Relaxed surfaces of Y2Al2PtOs (Pmc21)

Miller indices refer to the conventional cell with roughly a = 4.2 Å, b = 7.9 Å, c = 6.9 Å. A slab's termination, or an adsorbate's site, needn't be the most stable one. Unless it was free, the lattice is the bulk crystal's, which may come from another functional.

A (011) slab (8 Al, 4 Os, 4 Pt and 8 Y atoms), relaxed in RPBE with the first 12 atoms held:
24
Lattice="4.2961 0 0 0 10.6328 0 0 0 24.2618" pbc="T T F"
Al 2.148 0.247 9.88
Pt 0 6.304 10.037
Al 2.148 4.787 10.557
Y 0 2.497 11.013
Y 2.148 8.04 11.345
Pt 0 10.158 11.313
Os 2.148 3.478 12.917
Y 0 5.604 12.941
Y 2.148 0.585 13.21
Al 0 8.796 13.675
Os 2.148 7.357 14.171
Al 0 2.791 14.275
Y 0 1.014 7.684
Os 2.148 9.449 7.868
Y 2.148 6.679 7.977
Al 0 4.151 8.469
Os 2.148 2.735 8.942
Al 0 8.799 8.987
Al 2.148 4.854 15.155
Pt 0 0.257 15.388
Al 2.148 9.434 15.7
Y 0 7.054 16.164
Pt 0 4.146 16.41
Y 2.148 2.02 16.476

A (011) slab (8 Al, 4 Os, 4 Pt and 8 Y atoms), relaxed in RPBE with the first 15 atoms held:
24
Lattice="4.2961 0 0 0 10.6328 0 0 0 24.2618" pbc="T T F"
Y 0 1.014 6.434
Os 2.148 9.449 6.618
Y 2.148 6.679 6.727
Al 0 4.151 7.219
Os 2.148 2.735 7.692
Al 0 8.799 7.737
Al 2.148 0.247 8.63
Pt 0 6.304 8.787
Al 2.148 4.787 9.307
Y 0 2.497 9.763
Y 2.148 8.04 10.095
Pt 0 10.158 10.063
Os 2.148 3.478 11.667
Y 0 5.604 11.691
Y 2.148 0.585 11.96
Al 0 8.816 12.462
Al 0 2.742 12.994
Os 2.148 7.341 13.057
Al 2.148 4.837 13.919
Pt 0 0.266 14.15
Al 2.148 9.451 14.486
Y 0 7.03 14.974
Y 2.148 2.012 15.237
Pt 0 4.099 15.156

A (011) slab (8 Al, 4 Os, 4 Pt and 8 Y atoms), relaxed in RPBE with the first 14 atoms held:
24
Lattice="4.2961 0 0 0 10.6328 0 0 0 24.2618" pbc="T T F"
Y 2.148 2.02 6.535
Pt 0 4.146 6.602
Y 0 7.054 6.848
Al 2.148 9.434 7.312
Pt 0 0.257 7.624
Al 2.148 4.854 7.857
Al 0 2.791 8.737
Os 2.148 7.357 8.841
Al 0 8.796 9.337
Y 2.148 0.585 9.802
Os 2.148 3.478 10.095
Y 0 5.604 10.071
Y 2.148 8.04 11.667
Pt 0 10.158 11.699
Y 0 2.531 12.008
Al 2.148 4.788 12.47
Al 2.148 0.312 13.121
Pt 0 6.29 13.089
Al 0 8.81 14.027
Os 2.148 2.749 14.101
Al 0 4.148 14.581
Y 2.148 6.718 15.079
Os 2.148 9.497 15.124
Y 0 1.018 15.345

A (011) slab with N added as an adsorbate (16 Al, 1 N, 8 Os, 8 Pt and 16 Y atoms), relaxed in RPBE with the first 28 atoms held:
49
Lattice="8.5922 0 0 0 10.6328 0 0 0 24.2618" pbc="T T F"
Y 2.148 2.02 6.535
Y 6.444 2.02 6.535
Pt 0 4.146 6.602
Pt 4.296 4.146 6.602
Y 0 7.054 6.848
Y 4.296 7.054 6.848
Al 2.148 9.434 7.312
Al 6.444 9.434 7.312
Pt 0 0.257 7.624
Pt 4.296 0.257 7.624
Al 2.148 4.854 7.857
Al 6.444 4.854 7.857
Al 0 2.791 8.737
Al 4.296 2.791 8.737
Os 2.148 7.357 8.841
Os 6.444 7.357 8.841
Al 0 8.796 9.337
Al 4.296 8.796 9.337
Y 2.148 0.585 9.802
Y 6.444 0.585 9.802
Os 2.148 3.478 10.095
Os 6.444 3.478 10.095
Y 0 5.604 10.071
Y 4.296 5.604 10.071
Y 2.148 8.04 11.667
Y 6.444 8.04 11.667
Pt 0 10.158 11.699
Pt 4.296 10.158 11.699
Y 4.296 2.518 11.993
Y 0 2.577 12.053
Al 2.171 4.769 12.479
Al 6.421 4.769 12.479
Pt 0 6.24 12.901
Al 2.144 0.315 13.095
Al 6.448 0.315 13.095
Pt 4.296 6.267 13.078
Al 0 8.773 13.95
Os 2.15 2.726 14.099
Os 6.443 2.726 14.099
Al 4.296 8.707 14.074
Al 4.296 4.108 14.564
Al 0 4.07 14.792
Os 2.122 9.478 15.059
Os 6.47 9.478 15.059
Y 1.953 6.543 15.233
Y 6.639 6.543 15.232
Y 4.296 0.959 15.329
Y 0 0.908 15.361
N 0 5.695 15.699

A (011) slab with N added as an adsorbate (16 Al, 1 N, 8 Os, 8 Pt and 16 Y atoms), relaxed in RPBE with the first 30 atoms held:
49
Lattice="8.5922 0 0 0 10.6328 0 0 0 24.2618" pbc="T T F"
Y 0 1.014 6.434
Y 4.296 1.014 6.434
Os 2.148 9.449 6.618
Os 6.444 9.449 6.618
Y 2.148 6.679 6.727
Y 6.444 6.679 6.727
Al 0 4.151 7.219
Al 4.296 4.151 7.219
Os 2.148 2.735 7.692
Os 6.444 2.735 7.692
Al 0 8.799 7.737
Al 4.296 8.799 7.737
Al 2.148 0.247 8.63
Al 6.444 0.247 8.63
Pt 0 6.304 8.787
Pt 4.296 6.304 8.787
Al 2.148 4.787 9.307
Al 6.444 4.787 9.307
Y 0 2.497 9.763
Y 4.296 2.497 9.763
Y 2.148 8.04 10.095
Y 6.444 8.04 10.095
Pt 0 10.158 10.063
Pt 4.296 10.158 10.063
Os 2.148 3.478 11.667
Os 6.444 3.478 11.667
Y 0 5.604 11.691
Y 4.296 5.604 11.691
Y 2.148 0.585 11.96
Y 6.444 0.585 11.96
Al 0 8.787 12.483
Al 4.296 8.787 12.483
Al 4.307 2.744 12.982
Al 8.582 2.744 12.982
Os 2.148 7.369 13.011
Os 6.444 7.352 13.018
Al 2.148 4.854 13.877
Al 6.444 4.888 13.935
Pt 4.302 0.286 14.136
Pt 8.587 0.286 14.136
Al 6.444 9.437 14.46
Al 2.148 9.528 14.597
Pt 0.002 4.12 15.133
Pt 4.294 4.12 15.133
Y 0.139 7.082 15.134
Y 4.158 7.082 15.133
Y 6.444 2.029 15.23
Y 2.148 2.085 15.223
N 2.149 7.892 15.475
